Relaxed structures: Fm-3m Pt(100) on P63mc InN(10-10)

8 cells of Pt(100) on 3 of InN(10-10), with [011] along [0001]; the film is strained by +2.8% and −4.6% in the plane and +1.0% along its normal. The learned potential PET-MAD placed the film on the substrate, for up to three pairs of terminations. DFT then relaxed up to 6 Å on each side of the interface, with the rest of the substrate held and the rest of the film rigid, and the same atoms of each slab alone.

The interface (In48N48Pt48), relaxed in r2SCAN+rVV10:
144
Lattice="0 5.723 0 -10.6212 0 0 0 0 48" pbc="T T F"
N -8.852 3.538 6.754
N -5.312 3.538 6.754
N -1.771 3.538 6.754
In -8.853 5.551 7.042
In -5.313 5.551 7.042
In -1.772 5.551 7.042
In -7.081 2.881 7.684
In -3.54 2.881 7.684
In 0 2.881 7.684
N -7.083 0.724 7.768
N -3.542 0.724 7.768
N -0.002 0.724 7.768
N -7.081 3.559 9.802
N -3.541 3.559 9.802
N -0.001 3.559 9.802
In -7.082 5.714 9.87
In -3.542 5.714 9.87
In -0.001 5.714 9.87
N -8.852 0.715 10.83
N -5.312 0.715 10.83
N -1.772 0.715 10.83
In -8.851 2.888 10.819
In -5.311 2.888 10.819
In -1.771 2.888 10.819
In -8.851 0.011 12.875
In -5.311 0.011 12.875
In -1.77 0.011 12.875
N -8.851 3.566 12.875
N -5.311 3.566 12.875
N -1.77 3.566 12.875
N -7.081 0.705 13.897
N -3.54 0.705 13.897
N 0 0.705 13.897
In -7.081 2.872 13.897
In -3.54 2.872 13.897
In 0 2.872 13.897
In -7.081 0.011 15.941
In -3.54 0.011 15.941
In 0 0.011 15.941
N -7.081 3.566 15.941
N -3.54 3.566 15.941
N 0 3.566 15.941
N -8.851 0.705 16.963
N -5.311 0.705 16.963
N -1.77 0.705 16.963
In -8.851 2.872 16.963
In -5.311 2.872 16.963
In -1.77 2.872 16.963
In -8.851 0.011 19.007
In -5.311 0.011 19.007
In -1.77 0.011 19.007
N -8.851 3.566 19.007
N -5.311 3.566 19.007
N -1.77 3.566 19.007
N -7.081 0.705 20.029
N -3.54 0.705 20.029
N 0 0.705 20.029
In -7.081 2.872 20.029
In -3.54 2.872 20.029
In 0 2.872 20.029
In -7.081 0.011 22.073
In -3.54 0.011 22.073
In 0 0.011 22.073
N -7.081 3.566 22.073
N -3.54 3.566 22.073
N 0 3.566 22.073
N -8.851 0.705 23.095
N -5.311 0.705 23.095
N -1.77 0.705 23.095
In -8.851 2.872 23.095
In -5.311 2.872 23.095
In -1.77 2.872 23.095
In -8.822 0.016 25.147
In -1.8 0.016 25.147
N -8.831 3.575 25.12
N -5.311 3.578 25.115
N -1.791 3.575 25.121
In -5.311 0.018 25.16
N -0.001 0.712 26.098
In -7.066 2.873 26.131
In -3.556 2.873 26.131
In 0 2.868 26.085
N -7.06 0.706 26.242
N -3.563 0.706 26.242
In -0.002 0.003 28.139
N -7.043 3.601 28.139
N -3.581 3.6 28.139
N 0 3.592 28.087
In -7.072 0.015 28.323
In -3.553 0.015 28.323
N -8.905 0.793 29.116
N -1.72 0.793 29.116
In -8.841 2.949 29.132
In -1.782 2.948 29.13
In -5.312 2.979 29.284
N -5.313 0.797 29.553
Pt -9.281 0.622 31.132
Pt -1.35 0.622 31.132
Pt -6.644 0.622 31.274
Pt -3.987 0.622 31.273
Pt -6.67 3.594 31.515
Pt -3.963 3.595 31.517
Pt -9.312 3.664 31.571
Pt -1.321 3.664 31.571
Pt -7.97 2.161 33.392
Pt -5.317 2.163 33.403
Pt -2.664 2.161 33.392
Pt -0.006 2.17 33.375
Pt -5.317 5.073 33.443
Pt -7.955 5.159 33.397
Pt -2.678 5.159 33.398
Pt -0.006 5.2 33.372
Pt -9.306 3.69 35.343
Pt -1.328 3.69 35.343
Pt -9.304 0.826 35.395
Pt -6.647 0.811 35.397
Pt -3.987 0.811 35.398
Pt -1.33 0.826 35.394
Pt -6.653 3.664 35.383
Pt -3.981 3.664 35.382
Pt -7.972 2.25 37.358
Pt -5.317 2.25 37.358
Pt -2.662 2.25 37.358
Pt -0.006 2.25 37.358
Pt -7.972 5.111 37.358
Pt -5.317 5.111 37.358
Pt -2.662 5.111 37.358
Pt -0.006 5.111 37.358
Pt -9.3 0.819 39.336
Pt -6.644 0.819 39.336
Pt -3.989 0.819 39.336
Pt -1.334 0.819 39.336
Pt -9.3 3.681 39.336
Pt -6.644 3.681 39.336
Pt -3.989 3.681 39.336
Pt -1.334 3.681 39.336
Pt -7.971 2.252 41.269
Pt -5.315 2.252 41.269
Pt -2.66 2.252 41.269
Pt -0.005 2.252 41.269
Pt -7.971 5.113 41.269
Pt -5.315 5.113 41.269
Pt -2.66 5.113 41.269
Pt -0.005 5.113 41.269

The strained slab of Fm-3m Pt(100) alone (Pt48), relaxed in r2SCAN+rVV10:
48
Lattice="0 5.723 0 -10.6212 0 0 0 0 23.04" pbc="T T F"
Pt -9.302 0.788 6.618
Pt -6.646 0.788 6.618
Pt -3.991 0.788 6.618
Pt -1.335 0.787 6.618
Pt -9.301 3.652 6.618
Pt -6.646 3.651 6.619
Pt -3.991 3.651 6.619
Pt -1.335 3.651 6.618
Pt -7.973 2.219 8.556
Pt -5.318 2.219 8.557
Pt -2.663 2.219 8.556
Pt -0.007 2.219 8.556
Pt -7.973 5.081 8.558
Pt -5.318 5.08 8.558
Pt -2.663 5.08 8.558
Pt -0.008 5.08 8.558
Pt -9.301 0.787 10.525
Pt -6.646 0.787 10.525
Pt -3.991 0.787 10.525
Pt -1.335 0.787 10.525
Pt -9.301 3.648 10.525
Pt -6.646 3.648 10.525
Pt -3.991 3.648 10.525
Pt -1.335 3.648 10.525
Pt -7.974 2.217 12.506
Pt -5.319 2.217 12.506
Pt -2.663 2.217 12.506
Pt -0.008 2.217 12.506
Pt -7.974 5.079 12.506
Pt -5.319 5.079 12.506
Pt -2.663 5.079 12.506
Pt -0.008 5.079 12.506
Pt -9.301 0.786 14.485
Pt -6.646 0.786 14.485
Pt -3.991 0.786 14.485
Pt -1.335 0.786 14.485
Pt -9.301 3.648 14.485
Pt -6.646 3.648 14.485
Pt -3.991 3.648 14.485
Pt -1.335 3.648 14.485
Pt -7.972 2.219 16.418
Pt -5.317 2.219 16.418
Pt -2.662 2.219 16.418
Pt -0.006 2.219 16.418
Pt -7.972 5.081 16.418
Pt -5.317 5.081 16.418
Pt -2.662 5.081 16.418
Pt -0.006 5.081 16.418
